Relaxed structures from a DFT study of CH3CHCH3 adsorbed on Si-terminated NiSi2(111)

They can include metastable forms and reference structures, such as a clean host or a free molecule. Learned potentials proposed many of the starting structures, and made any amorphous part.

A slab (C3H7Ni36Si72), relaxed in rev-vdW-DF2 with the first 54 atoms held:
118
Lattice="11.5344 0 0 -5.7672 9.9891 0 0 0 27.5" pbc="T T F"
Si 0 2.22 6
Si 3.845 2.22 6
Si 7.69 2.22 6
Si -1.922 5.55 6
Si 1.922 5.55 6
Si 5.767 5.55 6
Si -3.845 8.879 6
Si 0 8.879 6
Si 3.845 8.879 6
Ni 1.922 1.11 6.785
Ni 5.767 1.11 6.785
Ni 9.612 1.11 6.785
Ni 0 4.44 6.785
Ni 3.845 4.44 6.785
Ni 7.69 4.44 6.785
Ni -1.922 7.769 6.785
Ni 1.922 7.769 6.785
Ni 5.767 7.769 6.785
Si 0 0 7.57
Si 3.845 0 7.57
Si 7.69 0 7.57
Si -1.922 3.33 7.57
Si 1.922 3.33 7.57
Si 5.767 3.33 7.57
Si -3.845 6.659 7.57
Si 0 6.659 7.57
Si 3.845 6.659 7.57
Si 1.922 1.11 9.139
Si 5.767 1.11 9.139
Si 9.612 1.11 9.139
Si 0 4.44 9.139
Si 3.845 4.44 9.139
Si 7.69 4.44 9.139
Si -1.922 7.769 9.139
Si 1.922 7.769 9.139
Si 5.767 7.769 9.139
Ni 0 0 9.924
Ni 3.845 0 9.924
Ni 7.69 0 9.924
Ni -1.922 3.33 9.924
Ni 1.922 3.33 9.924
Ni 5.767 3.33 9.924
Ni -3.845 6.659 9.924
Ni 0 6.659 9.924
Ni 3.845 6.659 9.924
Si 0 2.22 10.709
Si 3.845 2.22 10.709
Si 7.69 2.22 10.709
Si -1.922 5.55 10.709
Si 1.922 5.55 10.709
Si 5.767 5.55 10.709
Si -3.845 8.879 10.709
Si 0 8.879 10.709
Si 3.845 8.879 10.709
Si -1.892 3.308 12.264
Si 1.959 3.309 12.274
Si 5.798 3.309 12.274
Si -3.812 6.643 12.273
Si 0.033 6.643 12.273
Si 3.88 6.641 12.277
Si -5.732 9.967 12.273
Si -1.888 9.97 12.278
Si 1.954 9.968 12.274
Ni 0.03 2.2 13.053
Ni 3.882 2.198 13.07
Ni 7.728 2.2 13.06
Ni -1.889 5.522 13.054
Ni 1.956 5.528 13.056
Ni 5.807 5.528 13.061
Ni -3.808 8.859 13.069
Ni 0.035 8.859 13.069
Ni 3.882 8.862 13.062
Si 1.958 1.089 13.837
Si 5.806 1.088 13.848
Si 0.036 4.416 13.845
Si -1.884 7.743 13.836
Si 1.962 7.747 13.85
Si 9.649 1.089 13.853
Si 3.884 4.419 13.85
Si 7.728 4.416 13.853
Si 5.806 7.747 13.855
Si 0.053 2.185 15.429
Si 7.742 2.185 15.438
Si -1.871 5.518 15.428
Si 1.977 5.516 15.434
Si 5.83 5.519 15.445
Si 3.906 8.853 15.445
Si 3.903 2.185 15.476
Si 0.056 8.85 15.472
Si -3.783 8.851 15.473
Ni 1.968 1.086 16.121
Ni 5.83 1.081 16.14
Ni -1.864 7.726 16.12
Ni 9.667 1.08 16.164
Ni 0.051 4.405 16.151
Ni 3.903 4.418 16.155
Ni 7.748 4.406 16.163
Ni 1.989 7.733 16.153
Ni 5.822 7.736 16.163
Si -1.867 3.298 16.86
Si 1.973 3.294 16.871
Si 5.821 3.289 16.89
Si -3.775 6.636 16.893
Si 0.05 6.626 16.869
Si 3.902 6.628 16.87
Si -5.699 9.966 16.894
Si 1.969 9.961 16.892
Si -1.869 9.953 16.971
C -1.967 9.908 18.902
H 2.895 1.908 19.14
H -2.933 9.388 19.065
H -0.82 8.051 19.161
H 4.667 1.874 19.342
H 0.143 9.542 19.336
C 3.736 1.312 19.526
C -0.842 9.086 19.533
H 3.611 1.229 20.619
H -0.974 9.048 20.627

A slab (C3H7Ni36Si72), relaxed in rev-vdW-DF2 with the first 54 atoms held:
118
Lattice="11.5344 0 0 -5.7672 9.9891 0 0 0 27.5" pbc="T T F"
Si 0 2.22 6
Si 3.845 2.22 6
Si 7.69 2.22 6
Si -1.922 5.55 6
Si 1.922 5.55 6
Si 5.767 5.55 6
Si -3.845 8.879 6
Si 0 8.879 6
Si 3.845 8.879 6
Ni 1.922 1.11 6.785
Ni 5.767 1.11 6.785
Ni 9.612 1.11 6.785
Ni 0 4.44 6.785
Ni 3.845 4.44 6.785
Ni 7.69 4.44 6.785
Ni -1.922 7.769 6.785
Ni 1.922 7.769 6.785
Ni 5.767 7.769 6.785
Si 0 0 7.57
Si 3.845 0 7.57
Si 7.69 0 7.57
Si -1.922 3.33 7.57
Si 1.922 3.33 7.57
Si 5.767 3.33 7.57
Si -3.845 6.659 7.57
Si 0 6.659 7.57
Si 3.845 6.659 7.57
Si 1.922 1.11 9.139
Si 5.767 1.11 9.139
Si 9.612 1.11 9.139
Si 0 4.44 9.139
Si 3.845 4.44 9.139
Si 7.69 4.44 9.139
Si -1.922 7.769 9.139
Si 1.922 7.769 9.139
Si 5.767 7.769 9.139
Ni 0 0 9.924
Ni 3.845 0 9.924
Ni 7.69 0 9.924
Ni -1.922 3.33 9.924
Ni 1.922 3.33 9.924
Ni 5.767 3.33 9.924
Ni -3.845 6.659 9.924
Ni 0 6.659 9.924
Ni 3.845 6.659 9.924
Si 0 2.22 10.709
Si 3.845 2.22 10.709
Si 7.69 2.22 10.709
Si -1.922 5.55 10.709
Si 1.922 5.55 10.709
Si 5.767 5.55 10.709
Si -3.845 8.879 10.709
Si 0 8.879 10.709
Si 3.845 8.879 10.709
Si -1.888 3.308 12.273
Si 1.956 3.311 12.278
Si 5.798 3.309 12.274
Si -3.815 6.638 12.264
Si 0.035 6.639 12.274
Si 3.875 6.639 12.274
Si -5.735 9.973 12.273
Si -1.89 9.973 12.273
Si 1.956 9.971 12.277
Ni 0.036 2.2 13.068
Ni 3.88 2.2 13.069
Ni 7.726 2.203 13.062
Ni -1.893 5.531 13.053
Ni 1.958 5.528 13.07
Ni 5.805 5.53 13.06
Ni -3.812 8.852 13.054
Ni 0.032 8.858 13.057
Ni 3.884 8.858 13.061
Si 1.96 1.085 13.837
Si 5.806 1.088 13.85
Si 0.034 4.419 13.836
Si 3.883 4.418 13.849
Si -1.887 7.747 13.845
Si 9.65 1.088 13.855
Si 7.726 4.419 13.853
Si 1.961 7.749 13.85
Si 5.804 7.746 13.853
Si 7.749 2.194 15.445
Si -1.871 5.515 15.428
Si 5.818 5.515 15.438
Si -3.794 8.849 15.429
Si 0.053 8.846 15.434
Si 3.907 8.849 15.445
Si 0.061 2.192 15.473
Si 3.9 2.191 15.473
Si 1.98 5.515 15.475
Ni 1.98 1.067 16.121
Ni 0.044 4.417 16.119
Ni 3.906 4.41 16.14
Ni 5.832 1.074 16.154
Ni 9.666 1.077 16.163
Ni 7.744 4.41 16.164
Ni -1.873 7.735 16.151
Ni 1.979 7.748 16.155
Ni 5.824 7.736 16.163
Si -1.856 3.308 16.894
Si 5.812 3.302 16.893
Si -3.79 6.629 16.86
Si 0.049 6.625 16.87
Si 3.898 6.619 16.891
Si -5.698 9.966 16.894
Si -1.873 9.957 16.869
Si 1.978 9.959 16.87
Si 1.973 3.296 16.97
C 1.867 3.253 18.901
H 0.897 2.741 19.061
H 0.973 5.249 19.13
H 2.998 1.388 19.171
H 3.974 2.872 19.337
H 2.743 5.204 19.345
C 2.985 2.426 19.537
C 1.807 4.648 19.523
H 2.852 2.395 20.631
H 1.674 4.567 20.615
